Relaxed crystal structures

Cu2ZnSnSe4 (I-4), relaxed in HSE06:
{"group": "I-4", "cell": {"a": 5.734, "c": 11.425}, "sites": [["Cu", "2a", 0, 0, 0], ["Cu", "2c", 0, 0.5, 0.25], ["Zn", "2d", 0, 0.5, 0.75], ["Sn", "2b", 0, 0, 0.5], ["Se", "8g", 0.7559, 0.7609, 0.8713]]}

LiCu2SbS4 (I-42m), relaxed in HSE06:
{"group": "I-42m", "cell": {"a": 5.539, "c": 10.622}, "sites": [["Cu", "4d", 0, 0.5, 0.25], ["Li", "2a", 0, 0, 0], ["Sb", "2b", 0, 0, 0.5], ["S", "8i", 0.2562, 0.2562, 0.1317]]}

NaCu2SbS4 (I-42m), relaxed in HSE06:
{"group": "I-42m", "cell": {"a": 5.892, "c": 10.147}, "sites": [["Cu", "4d", 0, 0.5, 0.25], ["Na", "2a", 0, 0, 0], ["Sb", "2b", 0, 0, 0.5], ["S", "8i", 0.2757, 0.2757, 0.142]]}

Cu2SiSe3 (Cmc21), relaxed in HSE06:
{"group": "Cmc2_1", "cell": {"a": 11.661, "b": 6.768, "c": 6.419}, "sites": [["Cu", "8b", 0.1621, 0.34, 0.005], ["Si", "4a", 0, 0.1663, 0.4762], ["Se", "8b", 0.1622, 0.3195, 0.3806], ["Se", "4a", 0, 0.1589, 0.849]]}

LiCu2SbS4 (P-42m), relaxed in HSE06:
{"group": "P-42m", "cell": {"a": 5.499, "c": 5.332}, "sites": [["Cu", "2f", 0.5, 0, 0.5], ["Li", "1a", 0, 0, 0], ["Sb", "1d", 0.5, 0.5, 0], ["S", "4n", 0.2516, 0.2516, 0.2591]]}

Cu2MgSnS4 (P-42m), relaxed in HSE06:
{"group": "P-42m", "cell": {"a": 5.546, "c": 5.429}, "sites": [["Cu", "2f", 0.5, 0, 0.5], ["Mg", "1a", 0, 0, 0], ["Sn", "1d", 0.5, 0.5, 0], ["S", "4n", 0.2516, 0.2516, 0.2647]]}

LiCu2SbS4 (I-4), relaxed in HSE06:
{"group": "I-4", "cell": {"a": 5.422, "c": 11}, "sites": [["Cu", "2a", 0, 0, 0], ["Cu", "2c", 0, 0.5, 0.25], ["Li", "2d", 0, 0.5, 0.75], ["Sb", "2b", 0, 0, 0.5], ["S", "8g", 0.7458, 0.758, 0.8751]]}
